Relaxed crystal structures

NaSbO3 (Pnma), relaxed in HSE06:
{"group": "Pnma", "cell": {"a": 5.453, "b": 7.669, "c": 5.386}, "sites": [["Na", "4c", 0.0363, 0.25, 0.4923], ["Sb", "4a", 0, 0, 0], ["O", "4c", 0.478, 0.25, 0.5847], ["O", "8d", 0.2068, 0.5435, 0.7047]]}
